Relaxed structures from a DFT study of La in place of Hf paired with a vacancy of O at the 180° domain wall on (100) in polar orthorhombic (Pca21) HfO2

They can include metastable forms and reference structures, such as a clean host or a free molecule. Learned potentials proposed many of the starting structures, and made any amorphous part.

The defect with the wall at one place (Hf63LaO127, charge +1), relaxed in r2SCAN+rVV10:
191
Lattice="5.0433 5.0175 0 -5.0433 5.0175 0 -0.0796 -0.0986 41.7542" pbc="T T T"
Hf 0.071 4.894 0.188
Hf 0.07 9.912 0.188
O -2.82 5.744 0.616
O 2.225 5.745 0.616
O -1.263 3.379 1.266
O -1.262 8.396 1.266
O 1.257 3.564 1.371
O 1.257 8.581 1.37
O -0.497 0.761 1.955
O -0.497 5.779 1.955
Hf -2.429 4.863 2.448
Hf 2.615 4.863 2.448
Hf 0.047 2.538 2.787
Hf 0.047 7.556 2.787
O -3.102 6.602 3.247
O 1.941 6.602 3.247
O -1.188 3.921 3.857
O 3.855 3.921 3.857
O -3.717 3.905 3.98
O 1.327 3.905 3.98
O -0.611 1.566 4.535
O -0.611 6.583 4.535
Hf -2.455 2.544 5.041
Hf -2.455 7.561 5.041
Hf 0.07 4.869 5.387
Hf 0.07 9.886 5.387
O -3.129 5.846 5.883
O 1.914 5.846 5.883
O -1.193 3.5 6.446
O -1.193 8.518 6.446
O 1.33 3.502 6.589
O 1.33 8.52 6.589
O -0.604 0.832 7.149
O -0.604 5.85 7.149
Hf -2.451 4.88 7.645
Hf 2.592 4.88 7.645
Hf 0.072 2.549 7.989
Hf 0.072 7.567 7.989
O -3.121 6.598 8.496
O 1.922 6.599 8.496
O -1.189 3.924 9.051
O 3.855 3.924 9.052
O -3.712 3.93 9.188
O 1.331 3.929 9.187
O -0.59 1.591 9.778
O -0.59 6.608 9.778
Hf -2.448 2.56 10.249
Hf -2.447 7.577 10.248
Hf 0.082 4.882 10.589
Hf 0.081 9.9 10.59
O -3.094 5.836 11.084
O 1.951 5.836 11.081
O -1.195 3.54 11.664
O -1.196 8.56 11.664
O 1.326 3.494 11.768
O 1.324 8.51 11.768
O -0.498 0.803 12.441
O -0.493 5.817 12.438
Hf -2.451 4.906 12.842
Hf 2.59 4.909 12.844
Hf 0.104 2.584 13.173
Hf 0.095 7.601 13.173
O -2.804 6.752 13.578
O 2.221 6.752 13.579
O -1.289 3.811 14.326
O 3.754 3.82 14.326
O -3.811 4.152 14.316
O 1.233 4.152 14.321
O 0.256 1.745 15.069
O 0.238 6.759 15.069
Hf 2.359 2.595 15.438
Hf 2.352 7.615 15.436
Hf -0.127 4.913 15.768
Hf 4.921 4.919 15.765
O -2.08 5.836 16.212
O 2.97 5.846 16.215
O 1.143 3.518 16.879
O 1.141 8.539 16.869
O -1.384 3.555 16.99
O -1.383 8.578 16.983
O 0.513 0.843 17.567
O 0.519 5.861 17.562
Hf -2.659 4.915 18.023
Hf 2.388 4.918 18.017
Hf -0.126 2.586 18.368
Hf -0.125 7.609 18.359
O -1.982 6.64 18.873
O 3.07 6.624 18.897
O -3.909 3.959 19.442
O 1.14 3.962 19.464
O -1.385 3.963 19.6
O 3.655 3.975 19.594
O 0.555 6.623 20.142
O 0.561 1.624 20.162
Hf -2.656 2.594 20.627
Hf 2.404 2.592 20.614
Hf -0.106 4.911 20.966
Hf 4.915 4.929 20.979
O -1.934 5.91 21.498
O 3.101 5.948 21.59
O 1.121 8.582 22.012
O 1.156 3.543 22.09
O -1.393 3.532 22.209
O -1.391 8.558 22.174
O 0.606 5.897 22.739
O 0.537 0.885 22.796
Hf -2.641 4.934 23.193
Hf 2.424 4.908 23.264
Hf -0.17 7.551 23.548
Hf -0.077 2.666 23.602
O -1.919 6.533 24.15
O 3.192 6.44 24.516
O -3.874 3.885 24.56
O 3.578 3.81 24.729
O 1.126 4.112 24.696
O -1.402 3.959 24.781
O 0.71 1.841 25.3
O 0.536 6.655 25.398
Hf -2.78 2.758 25.812
Hf 2.443 2.564 25.921
La 4.844 5.07 26.144
Hf -0.122 4.891 26.225
O -1.945 5.853 26.794
O 1.111 3.548 27.34
O -1.392 3.396 27.369
O 1.137 8.483 27.394
O 3.533 3.648 27.567
O 0.645 5.891 27.951
O 0.692 0.929 28.114
Hf -2.658 4.838 28.556
Hf 2.24 4.765 28.744
Hf -0.156 2.515 28.9
Hf -0.158 7.572 28.886
O 3.098 6.507 29.239
O -1.934 6.53 29.431
O 1.066 3.841 30.026
O -3.955 3.894 29.957
O -1.431 3.859 30.089
O 3.608 3.841 30.171
O 0.597 6.493 30.57
O 0.51 1.536 30.683
Hf 2.365 2.463 31.227
Hf 2.36 7.528 31.171
Hf -0.155 9.858 31.535
Hf -0.166 4.84 31.56
O -1.983 5.794 32.035
O 3.036 5.812 31.981
O 1.105 3.465 32.585
O 1.114 8.462 32.552
O -1.414 3.458 32.717
O -1.417 8.485 32.744
O 0.527 5.826 33.248
O 0.532 0.786 33.273
Hf -2.675 4.819 33.819
Hf 2.369 4.834 33.803
Hf -0.154 2.498 34.147
Hf -0.16 7.522 34.153
O -1.996 6.541 34.63
O 3.046 6.55 34.621
O -3.941 3.875 35.181
O 1.105 3.884 35.179
O -1.414 3.874 35.33
O 3.627 3.878 35.336
O 0.525 1.53 35.886
O 0.527 6.543 35.881
Hf -2.678 2.509 36.413
Hf 2.365 2.513 36.413
Hf -0.155 4.839 36.759
Hf -0.156 9.858 36.76
O -1.999 5.813 37.239
O 3.044 5.812 37.238
O 1.106 3.474 37.794
O 1.106 8.491 37.792
O -1.422 3.461 37.92
O -1.422 8.479 37.922
O 0.491 0.78 38.526
O 0.492 5.798 38.524
Hf -2.657 4.84 39.014
Hf 2.386 4.839 39.016
Hf -0.186 2.516 39.352
Hf -0.185 7.534 39.352
O -2.12 6.622 39.819
O 2.923 6.622 39.818
O -3.867 3.811 40.405
O 1.177 3.811 40.406
O -1.345 4.003 40.509
O 3.698 4.003 40.51
O 0.197 1.63 41.16
O 0.199 6.647 41.159
Hf 2.362 2.481 41.613
Hf 2.362 7.499 41.613

The defect with the wall at one place (Hf63LaO127, charge +1), relaxed in r2SCAN+rVV10:
191
Lattice="5.0433 5.0175 0 -5.0433 5.0175 0 -0.0796 -0.0986 41.7542" pbc="T T T"
Hf 0.083 4.931 0.142
Hf 0.082 9.948 0.142
O -2.807 5.777 0.594
O 2.237 5.778 0.595
O -1.263 3.404 1.245
O -1.263 8.421 1.244
O 1.258 8.613 1.35
O 1.258 3.596 1.351
O -0.492 0.784 1.934
O -0.493 5.801 1.933
Hf -2.427 4.889 2.403
Hf 2.616 4.889 2.403
Hf 0.042 2.566 2.74
Hf 0.041 7.583 2.74
O -3.111 6.623 3.227
O 1.931 6.621 3.229
O -1.2 3.94 3.835
O 3.844 3.939 3.833
O -3.727 3.929 3.961
O 1.317 3.928 3.966
O -0.626 1.588 4.512
O -0.626 6.605 4.512
Hf -2.471 2.561 4.996
Hf 2.572 2.558 4.997
Hf 0.047 4.886 5.345
Hf 0.048 9.905 5.341
O -3.161 5.871 5.869
O 1.881 5.877 5.876
O -1.221 3.521 6.427
O -1.22 8.541 6.42
O 1.302 3.522 6.582
O 1.304 8.532 6.574
O -0.648 0.855 7.12
O -0.647 5.869 7.12
Hf -2.485 4.899 7.605
Hf 2.56 4.898 7.601
Hf 0.03 7.581 7.943
Hf 0.029 2.564 7.953
O -3.182 6.604 8.486
O 1.848 6.58 8.52
O -1.231 3.936 9.037
O 3.811 3.926 9.018
O -3.754 3.95 9.169
O 1.297 3.951 9.202
O -0.682 1.578 9.727
O -0.668 6.596 9.729
Hf -2.505 2.572 10.209
Hf 2.551 2.568 10.207
Hf 0.024 4.897 10.565
Hf 0 9.899 10.55
O -3.24 5.919 11.119
O 1.802 5.962 11.239
O -1.234 3.514 11.645
O -1.241 8.534 11.62
O 1.27 8.527 11.739
O 1.311 3.546 11.798
O -0.705 0.838 12.346
O -0.692 5.862 12.338
Hf -2.528 4.903 12.779
Hf 2.525 4.886 12.875
Hf 0.058 2.55 13.141
Hf 0.003 7.555 13.148
O -3.284 6.461 13.836
O 3.754 3.824 14.144
O -3.638 3.747 14.201
O -1.226 4.088 14.269
O 1.717 6.252 14.266
O 1.265 3.796 14.433
O -0.791 1.744 14.805
O -0.669 6.679 14.978
Hf -2.366 2.743 15.421
Hf 2.624 2.605 15.528
Hf 0.052 4.948 15.686
La -4.915 4.964 15.74
O -2.947 5.964 16.495
O -1.062 3.609 16.828
O 1.443 3.891 17.002
O 1.516 8.392 17.079
O -1.183 8.454 17.066
O -0.922 1.092 17.547
O -0.411 5.867 17.553
Hf -2.302 4.892 18.15
Hf 2.733 4.819 18.336
Hf 0.154 2.584 18.457
Hf 0.154 7.544 18.491
O 1.908 6.525 19.021
O -3.099 6.6 18.965
O -1.079 3.891 19.501
O -1.08 8.921 19.62
O -3.609 3.93 19.669
O 1.41 3.869 19.741
O -0.543 1.54 20.17
O -0.604 6.53 20.205
Hf -2.375 2.535 20.748
Hf -2.387 7.53 20.807
Hf -4.884 4.872 21.133
Hf 0.155 4.878 21.124
O -3.063 5.831 21.607
O 1.992 5.843 21.597
O -1.114 3.498 22.126
O -1.114 8.504 22.167
O 1.405 3.498 22.316
O 1.405 8.503 22.285
O -0.529 0.829 22.853
O -0.526 5.837 22.865
Hf -2.377 4.852 23.389
Hf 2.664 4.862 23.391
Hf 0.151 2.537 23.728
Hf 0.148 7.555 23.729
O -3.027 6.6 24.183
O 2.016 6.607 24.186
O -1.128 3.885 24.759
O 3.915 3.892 24.769
O -3.654 3.929 24.874
O 1.39 3.927 24.884
O -0.439 1.603 25.533
O -0.44 6.621 25.534
Hf -2.393 2.525 25.985
Hf -2.394 7.544 25.985
Hf -4.875 4.847 26.313
Hf 0.169 4.848 26.314
O -2.769 5.7 26.683
O 2.275 5.701 26.685
O 1.285 3.288 27.433
O -1.236 3.627 27.423
O 1.285 8.306 27.429
O -1.236 8.644 27.426
O 0.288 0.689 28.172
O 0.289 5.707 28.172
Hf -2.632 4.853 28.58
Hf 2.412 4.853 28.581
Hf -0.08 2.531 28.909
Hf -0.08 7.549 28.908
O -2.037 6.634 29.314
O 3.006 6.635 29.314
O -3.863 3.943 29.983
O 1.18 3.943 29.984
O -1.343 3.894 30.087
O 3.7 3.894 30.087
O 0.552 1.597 30.669
O 0.552 6.615 30.67
Hf -2.624 2.551 31.163
Hf 2.419 2.551 31.163
Hf -0.099 4.875 31.504
Hf -0.098 9.892 31.504
O -1.959 5.84 31.976
O 3.085 5.84 31.976
O 1.16 3.499 32.564
O 1.16 8.517 32.563
O -1.363 3.507 32.7
O -1.363 8.525 32.7
O 0.567 0.831 33.258
O 0.567 5.849 33.258
Hf -2.63 4.877 33.764
Hf 2.414 4.877 33.764
Hf -0.11 2.547 34.108
Hf -0.11 7.565 34.108
O -1.958 6.594 34.605
O 3.085 6.594 34.605
O -3.895 3.923 35.162
O 1.148 3.923 35.163
O -1.374 3.924 35.306
O 3.669 3.924 35.306
O 0.559 1.576 35.871
O 0.559 6.594 35.871
Hf -2.642 2.554 36.367
Hf 2.401 2.554 36.367
Hf -0.119 4.88 36.713
Hf -0.119 9.898 36.713
O -1.968 5.854 37.22
O 3.076 5.854 37.22
O 1.136 3.514 37.772
O 1.136 8.532 37.772
O -1.392 3.5 37.896
O -1.392 8.517 37.895
O 0.519 0.816 38.509
O 0.519 5.834 38.509
Hf -2.633 4.877 38.968
Hf 2.41 4.877 38.968
Hf -0.161 2.554 39.306
Hf -0.161 7.571 39.306
O -2.093 6.655 39.8
O 2.95 6.655 39.8
O -3.851 3.85 40.382
O 1.193 3.85 40.382
O -1.331 4.036 40.488
O 3.712 4.036 40.488
O 0.224 1.67 41.138
O 0.225 6.687 41.138
Hf -2.673 2.515 41.566
Hf 2.37 2.515 41.566

The defect with the wall at one place (Hf63LaO127, charge +1), relaxed in r2SCAN+rVV10:
191
Lattice="5.0433 5.0175 0 -5.0433 5.0175 0 -0.0796 -0.0986 41.7542" pbc="T T T"
Hf 0.079 4.91 0.167
Hf 0.079 9.928 0.167
O -2.806 5.761 0.606
O 2.237 5.761 0.606
O -1.256 3.391 1.256
O -1.256 8.409 1.256
O 1.264 3.58 1.36
O 1.264 8.598 1.36
O -0.486 0.773 1.946
O -0.486 5.791 1.946
Hf -2.418 4.877 2.427
Hf 2.625 4.877 2.427
Hf 0.056 2.553 2.765
Hf 0.056 7.57 2.765
O -3.093 6.615 3.238
O 1.95 6.615 3.238
O -1.179 3.933 3.846
O 3.864 3.933 3.846
O -3.707 3.919 3.969
O 1.336 3.919 3.969
O -0.6 1.58 4.527
O -0.6 6.598 4.527
Hf -2.446 2.555 5.019
Hf -2.446 7.573 5.019
Hf 0.079 4.881 5.365
Hf 0.079 9.898 5.365
O -3.12 5.86 5.875
O 1.923 5.86 5.874
O -1.184 3.514 6.435
O -1.184 8.531 6.435
O 1.339 3.513 6.578
O 1.339 8.53 6.578
O -0.594 0.843 7.141
O -0.594 5.861 7.141
Hf -2.442 4.892 7.623
Hf 2.602 4.892 7.624
Hf 0.081 2.562 7.968
Hf 0.08 7.579 7.967
O -3.112 6.609 8.488
O 1.93 6.609 8.488
O -1.179 3.934 9.041
O 3.864 3.934 9.041
O -3.703 3.943 9.174
O 1.341 3.942 9.177
O -0.58 1.603 9.769
O -0.582 6.62 9.769
Hf -2.438 2.57 10.227
Hf -2.44 7.587 10.227
Hf -4.952 4.891 10.566
Hf 0.09 4.893 10.569
O -3.085 5.846 11.073
O 1.962 5.848 11.073
O -1.188 3.551 11.655
O -1.188 8.571 11.653
O 1.332 3.503 11.761
O 1.334 8.515 11.755
O -0.485 0.812 12.429
O -0.482 5.828 12.428
Hf -2.442 4.918 12.821
Hf 2.6 4.919 12.82
Hf 0.105 2.591 13.154
Hf 0.098 7.618 13.152
O -2.79 6.769 13.561
O 2.25 6.752 13.582
O -1.277 3.825 14.317
O 3.762 3.846 14.318
O -3.804 4.167 14.298
O 1.248 4.165 14.324
O 0.244 6.76 15.046
O 0.275 1.76 15.065
Hf -2.689 2.616 15.418
Hf 2.365 2.61 15.412
Hf -0.111 4.92 15.746
Hf 4.924 4.935 15.761
O -2.065 5.847 16.187
O 2.994 5.903 16.287
O 1.124 8.553 16.826
O 1.164 3.521 16.9
O -1.387 8.575 16.941
O -1.389 3.545 16.979
O 0.555 5.864 17.537
O 0.485 0.855 17.599
Hf -2.653 4.93 17.966
Hf 2.414 4.909 18.034
Hf -0.174 7.558 18.321
Hf -0.084 2.669 18.38
O -1.952 6.553 18.889
O -3.873 3.892 19.345
O 3.171 6.45 19.272
O 3.577 3.814 19.496
O 1.132 4.119 19.485
O -1.404 3.965 19.552
O 0.69 1.857 20.088
O 0.518 6.665 20.174
Hf -2.785 2.76 20.587
Hf 2.434 2.573 20.689
La 4.842 5.071 20.915
Hf -0.126 4.893 21
O -1.956 5.857 21.555
O -1.397 3.405 22.141
O 1.107 3.549 22.119
O 1.133 8.484 22.169
O 3.528 3.653 22.335
O 0.641 5.894 22.723
O 0.683 0.929 22.888
Hf -2.663 4.844 23.326
Hf 2.237 4.769 23.517
Hf -0.159 2.52 23.672
Hf -0.161 7.577 23.657
O 3.093 6.513 24.01
O -1.939 6.535 24.199
O -3.957 3.899 24.729
O 1.064 3.846 24.8
O 3.606 3.844 24.942
O -1.433 3.864 24.86
O 0.593 6.497 25.341
O 0.507 1.54 25.454
Hf 2.358 7.532 25.941
Hf 2.363 2.467 25.999
Hf -0.168 4.844 26.331
Hf -0.156 9.862 26.306
O -1.983 5.799 26.806
O 3.036 5.817 26.752
O 1.113 8.465 27.323
O 1.105 3.467 27.357
O -1.415 3.463 27.489
O -1.418 8.49 27.516
O 0.534 0.789 28.042
O 0.53 5.83 28.016
Hf -2.675 4.823 28.591
Hf 2.368 4.837 28.575
Hf -0.151 2.501 28.917
Hf -0.158 7.525 28.923
O -1.99 6.541 29.403
O 3.052 6.55 29.394
O 1.106 3.887 29.95
O -3.94 3.878 29.951
O -1.414 3.872 30.107
O 3.627 3.876 30.113
O 0.534 1.53 30.646
O 0.536 6.542 30.642
Hf 2.369 2.513 31.187
Hf 2.37 7.526 31.187
Hf -0.153 4.843 31.527
Hf -0.154 9.862 31.528
O -1.988 5.82 32.013
O 3.055 5.819 32.012
O 1.108 3.473 32.562
O 1.108 8.49 32.56
O -1.414 3.474 32.716
O -1.414 8.493 32.719
O 0.532 0.809 33.259
O 0.534 5.827 33.257
Hf -2.67 4.848 33.791
Hf 2.373 4.848 33.793
Hf -0.152 2.516 34.133
Hf -0.152 7.533 34.132
O -1.991 6.562 34.623
O 3.052 6.562 34.622
O -3.934 3.892 35.171
O 1.109 3.892 35.172
O -1.41 3.894 35.322
O 3.633 3.894 35.323
O 0.531 1.545 35.878
O 0.531 6.562 35.877
Hf -2.672 2.527 36.394
Hf 2.371 2.527 36.394
Hf -0.149 4.854 36.739
Hf 4.895 4.854 36.739
O -1.992 5.829 37.232
O 3.051 5.829 37.231
O 1.112 3.49 37.785
O 1.112 8.508 37.784
O -1.415 3.476 37.911
O -1.415 8.493 37.911
O 0.5 0.795 38.517
O 0.5 5.812 38.517
Hf -2.65 4.856 38.994
Hf 2.393 4.856 38.994
Hf -0.177 2.532 39.332
Hf -0.176 7.549 39.332
O -2.108 6.635 39.81
O 2.935 6.635 39.81
O -3.86 3.828 40.396
O 1.184 3.828 40.396
O -1.339 4.017 40.5
O 3.704 4.017 40.5
O 0.212 1.647 41.15
O 0.212 6.664 41.15
Hf -2.674 2.498 41.592
Hf 2.369 2.498 41.592

The defect with the wall at one place (Hf63LaO127, charge +1), relaxed in r2SCAN+rVV10:
191
Lattice="5.0433 5.0175 0 -5.0433 5.0175 0 -0.0796 -0.0986 41.7542" pbc="T T T"
Hf 0.081 4.913 0.162
Hf 0.081 9.931 0.162
O -2.802 5.764 0.603
O 2.241 5.765 0.603
O -1.252 3.395 1.253
O -1.252 8.413 1.253
O 1.269 3.584 1.357
O 1.269 8.602 1.357
O -0.482 0.777 1.942
O -0.482 5.794 1.943
Hf -2.414 4.881 2.422
Hf 2.629 4.881 2.422
Hf 0.06 2.557 2.759
Hf 0.06 7.574 2.759
O -3.089 6.619 3.235
O 1.954 6.619 3.235
O -1.174 3.938 3.841
O 3.869 3.938 3.841
O -3.702 3.923 3.967
O 1.342 3.923 3.967
O -0.597 1.585 4.521
O -0.597 6.602 4.521
Hf -2.44 2.561 5.014
Hf -2.44 7.578 5.014
Hf 0.085 4.887 5.358
Hf 0.084 9.905 5.359
O -3.118 5.869 5.873
O 1.925 5.869 5.873
O -1.177 3.52 6.429
O -1.177 8.538 6.43
O 1.347 3.522 6.579
O 1.347 8.539 6.578
O -0.594 0.852 7.13
O -0.594 5.87 7.129
Hf -2.434 4.899 7.618
Hf 2.609 4.899 7.62
Hf 0.085 2.568 7.961
Hf 0.085 7.584 7.96
O -3.116 6.608 8.491
O 1.926 6.608 8.491
O -1.171 3.942 9.032
O 3.872 3.94 9.034
O -3.693 3.945 9.184
O 1.349 3.945 9.187
O -0.592 1.597 9.741
O -0.593 6.616 9.744
Hf -2.43 2.575 10.221
Hf -2.432 7.588 10.223
Hf -4.95 4.903 10.562
Hf 0.093 4.908 10.567
O -3.117 5.883 11.104
O 1.935 5.885 11.101
O -1.167 3.543 11.634
O -1.168 8.56 11.643
O 1.363 3.536 11.787
O 1.348 8.541 11.792
O -0.59 0.864 12.359
O -0.573 5.887 12.373
Hf -2.426 4.904 12.836
Hf 2.621 4.913 12.821
Hf 0.105 2.581 13.158
Hf 0.091 7.616 13.175
O -3.07 6.626 13.703
O 1.911 6.628 13.711
O -1.151 3.944 14.232
O 3.871 3.927 14.258
O 1.379 3.949 14.372
O -3.703 3.995 14.382
O -0.497 1.666 14.974
O -0.575 6.625 15.079
Hf -2.407 2.608 15.394
Hf -2.453 7.568 15.443
Hf 0.259 4.95 15.754
Hf 0.02 9.93 15.792
O 2.276 5.769 16.156
O -3.137 5.847 16.355
O -1.214 3.77 16.846
O 1.287 8.363 16.914
O -1.247 8.605 16.884
O 1.342 3.396 16.982
O -0.536 0.905 17.631
O 0.42 5.725 17.698
Hf -2.547 4.827 18.01
Hf 2.534 4.969 18.082
Hf 0.006 2.731 18.342
Hf -0.108 7.53 18.343
O -1.916 6.519 18.793
O -3.826 3.957 19.36
O -1.325 3.831 19.515
O 3.65 3.755 19.464
O 1.229 4.13 19.577
O 2.965 6.264 19.732
O 0.822 1.732 19.863
O 0.39 6.755 20.257
Hf 2.472 2.563 20.641
Hf -2.828 2.791 20.679
La 4.81 5.12 20.915
Hf -0.105 4.899 21.008
O -2.014 5.788 21.505
O 1.095 3.481 22.105
O -1.401 3.42 22.162
O 1.104 8.479 22.242
O 3.524 3.624 22.314
O 0.617 5.855 22.736
O 0.654 0.912 22.9
Hf -2.677 4.847 23.336
Hf 2.239 4.741 23.493
Hf -0.17 2.516 23.678
Hf -0.168 7.574 23.677
O 3.07 6.499 24
O -1.959 6.539 24.191
O 1.061 3.847 24.796
O -3.962 3.903 24.759
O 3.601 3.841 24.936
O -1.442 3.854 24.868
O 0.573 6.501 25.354
O 0.494 1.543 25.463
Hf 2.348 7.527 25.946
Hf 2.353 2.465 26
Hf -0.176 4.837 26.331
Hf -0.161 9.858 26.312
O -1.994 5.794 26.802
O 3.025 5.81 26.753
O 1.108 8.458 27.336
O 1.098 3.463 27.358
O -1.422 3.46 27.492
O -1.424 8.485 27.514
O 0.527 0.785 28.046
O 0.519 5.822 28.021
Hf -2.68 4.819 28.592
Hf 2.362 4.835 28.575
Hf -0.157 2.498 28.918
Hf -0.163 7.522 28.924
O -1.997 6.539 29.403
O 3.045 6.547 29.394
O -3.944 3.877 29.956
O 1.101 3.884 29.951
O -1.418 3.87 30.108
O 3.623 3.874 30.112
O 0.528 1.529 30.648
O 0.531 6.541 30.644
Hf 2.365 2.51 31.186
Hf 2.365 7.524 31.187
Hf -0.156 4.841 31.526
Hf -0.158 9.859 31.528
O -1.992 5.818 32.012
O 3.051 5.817 32.012
O 1.105 3.471 32.563
O 1.105 8.488 32.562
O -1.417 3.472 32.716
O -1.417 8.491 32.718
O 0.529 0.807 33.26
O 0.53 5.825 33.258
Hf -2.673 4.847 33.789
Hf 2.37 4.847 33.791
Hf -0.154 2.515 34.131
Hf -0.154 7.532 34.13
O -1.994 6.561 34.622
O 3.05 6.562 34.621
O -3.936 3.892 35.171
O 1.107 3.892 35.171
O -1.412 3.894 35.321
O 3.632 3.894 35.321
O 0.529 1.545 35.877
O 0.53 6.562 35.877
Hf -2.673 2.527 36.391
Hf 2.37 2.527 36.391
Hf -0.149 4.854 36.736
Hf 4.894 4.854 36.736
O -1.992 5.829 37.23
O 3.051 5.829 37.229
O 1.113 3.491 37.783
O 1.113 8.509 37.783
O -1.415 3.476 37.909
O -1.415 8.494 37.909
O 0.5 0.795 38.515
O 0.5 5.813 38.515
Hf -2.649 4.857 38.991
Hf 2.394 4.857 38.99
Hf -0.175 2.533 39.328
Hf -0.175 7.551 39.328
O -2.107 6.637 39.807
O 2.936 6.637 39.807
O -3.858 3.83 40.394
O 1.186 3.83 40.394
O -1.337 4.019 40.497
O 3.706 4.019 40.497
O 0.213 1.65 41.147
O 0.213 6.667 41.147
Hf -2.67 2.501 41.587
Hf 2.373 2.501 41.587

The defect with the wall at one place (Hf63LaO127, charge +1), relaxed in r2SCAN+rVV10:
191
Lattice="5.0433 5.0175 0 -5.0433 5.0175 0 -0.0796 -0.0986 41.7542" pbc="T T T"
Hf 0.077 4.916 0.163
Hf 0.078 9.934 0.163
O -2.814 5.763 0.608
O 2.23 5.763 0.608
O -1.263 3.389 1.256
O -1.263 8.407 1.256
O 1.257 3.58 1.362
O 1.257 8.598 1.362
O -0.496 0.77 1.945
O -0.496 5.788 1.945
Hf -2.426 4.871 2.424
Hf 2.617 4.871 2.424
Hf 0.045 2.549 2.763
Hf 0.045 7.567 2.762
O -3.107 6.606 3.24
O 1.936 6.606 3.24
O -1.193 3.923 3.847
O 3.85 3.923 3.847
O -3.72 3.909 3.974
O 1.323 3.909 3.975
O -0.617 1.569 4.526
O -0.617 6.586 4.526
Hf -2.462 2.541 5.019
Hf -2.462 7.558 5.019
Hf 0.06 4.869 5.365
Hf 0.06 9.886 5.365
O -3.143 5.849 5.881
O 1.9 5.85 5.882
O -1.204 3.498 6.438
O -1.204 8.516 6.436
O 1.318 3.5 6.59
O 1.318 8.517 6.588
O -0.626 0.829 7.137
O -0.626 5.845 7.137
Hf -2.465 4.873 7.627
Hf 2.579 4.873 7.627
Hf 0.052 2.541 7.969
Hf 0.051 7.559 7.968
O -3.154 6.577 8.5
O 1.887 6.575 8.505
O -1.21 3.909 9.046
O 3.834 3.907 9.042
O -3.731 3.913 9.198
O 1.314 3.913 9.204
O -0.635 1.562 9.749
O -0.634 6.58 9.748
Hf -2.473 2.538 10.234
Hf -2.471 7.553 10.234
Hf 0.046 4.869 10.576
Hf 0.047 9.885 10.574
O -3.161 5.847 11.111
O 1.878 5.857 11.128
O -1.214 8.523 11.647
O -1.216 3.503 11.66
O 1.304 3.498 11.815
O 1.31 8.504 11.807
O -0.64 0.838 12.365
O -0.642 5.843 12.362
Hf -2.479 4.876 12.837
Hf 2.57 4.867 12.839
Hf 0.038 2.547 13.186
Hf 0.045 7.548 13.184
O -3.171 6.594 13.707
O 1.871 6.545 13.777
O 3.831 3.892 14.242
O -1.218 3.91 14.284
O -3.735 3.922 14.38
O 1.312 3.942 14.438
O -0.662 1.562 14.992
O -0.615 6.579 14.997
Hf -2.494 2.55 15.446
Hf -2.481 7.558 15.436
Hf 0.038 4.84 15.828
Hf 0.061 9.896 15.76
O -3.133 5.826 16.256
O 1.843 5.953 16.585
O -1.244 8.576 16.825
O -1.234 3.479 16.89
O 1.274 8.48 16.934
O 1.301 3.457 17.012
O -0.672 5.81 17.602
O -0.448 0.745 17.682
Hf -2.525 4.889 17.993
Hf 2.659 4.827 18.102
Hf 0.011 7.533 18.294
Hf 0.067 2.589 18.456
O -3.117 6.551 18.945
O -3.732 3.856 19.371
O -1.368 8.481 19.425
O -1.32 3.936 19.504
O 1.28 4.185 19.516
O 3.036 6.199 19.645
O 0.496 6.635 20.079
O 0.211 2.228 20.503
Hf -2.673 2.74 20.663
La -0.107 0.03 20.806
Hf 2.271 2.592 20.761
Hf -0.081 4.878 20.995
O -1.972 5.89 21.454
O -1.38 3.565 22.218
O 1.155 3.615 22.228
O 1.172 8.488 22.166
O 3.567 3.752 22.279
O 0.678 5.954 22.678
O 0.683 0.95 22.849
Hf -2.65 4.902 23.324
Hf 2.293 4.839 23.52
Hf -0.126 7.63 23.622
Hf -0.12 2.565 23.665
O 3.114 6.6 24.003
O -1.919 6.608 24.148
O -3.924 3.947 24.718
O 1.105 3.906 24.806
O -1.399 3.92 24.875
O 3.646 3.9 24.921
O 0.616 6.548 25.317
O 0.552 1.582 25.433
Hf -2.655 2.566 25.926
Hf 2.398 2.524 25.981
Hf -0.134 4.89 26.314
Hf 4.922 4.892 26.295
O 3.068 5.864 26.738
O -1.955 5.852 26.788
O 1.136 3.506 27.35
O 1.142 8.513 27.312
O -1.386 3.513 27.488
O -1.386 8.537 27.502
O 0.562 0.834 28.032
O 0.564 5.876 28.007
Hf -2.648 4.866 28.576
Hf 2.396 4.88 28.562
Hf -0.125 2.545 28.906
Hf -0.131 7.567 28.911
O -1.962 6.581 29.394
O 3.078 6.589 29.386
O -3.913 3.917 29.94
O 1.132 3.927 29.941
O -1.39 3.911 30.102
O 3.652 3.914 30.103
O 0.558 1.567 30.639
O 0.558 6.581 30.635
Hf -2.651 2.544 31.175
Hf 2.392 2.548 31.175
Hf -0.131 4.879 31.516
Hf 4.911 4.881 31.517
O -1.968 5.854 32.007
O 3.075 5.853 32.007
O 1.127 3.504 32.554
O 1.127 8.522 32.551
O -1.394 3.507 32.71
O -1.394 8.525 32.712
O 0.551 0.839 33.254
O 0.553 5.858 33.252
Hf -2.655 4.875 33.781
Hf 2.388 4.874 33.783
Hf -0.138 2.543 34.123
Hf -0.138 7.561 34.123
O -1.976 6.587 34.619
O 3.067 6.587 34.618
O -3.921 3.915 35.164
O 1.122 3.916 35.166
O -1.399 3.918 35.318
O 3.645 3.918 35.318
O 0.541 1.566 35.874
O 0.541 6.584 35.874
Hf -2.662 2.546 36.386
Hf 2.381 2.546 36.386
Hf -0.139 4.875 36.732
Hf 4.904 4.875 36.731
O -1.985 5.847 37.23
O 3.059 5.847 37.23
O 1.119 3.507 37.78
O 1.118 8.524 37.78
O -1.408 3.492 37.907
O -1.408 8.51 37.907
O 0.506 0.809 38.515
O 0.506 5.827 38.515
Hf -2.647 4.867 38.988
Hf 2.397 4.867 38.988
Hf -0.174 2.544 39.326
Hf -0.174 7.562 39.326
O -2.105 6.644 39.81
O 2.939 6.645 39.81
O -3.859 3.836 40.393
O 1.185 3.836 40.393
O -1.339 4.026 40.499
O 3.704 4.026 40.499
O 0.214 1.654 41.147
O 0.214 6.671 41.147
Hf -2.679 2.5 41.588
Hf 2.364 2.5 41.588
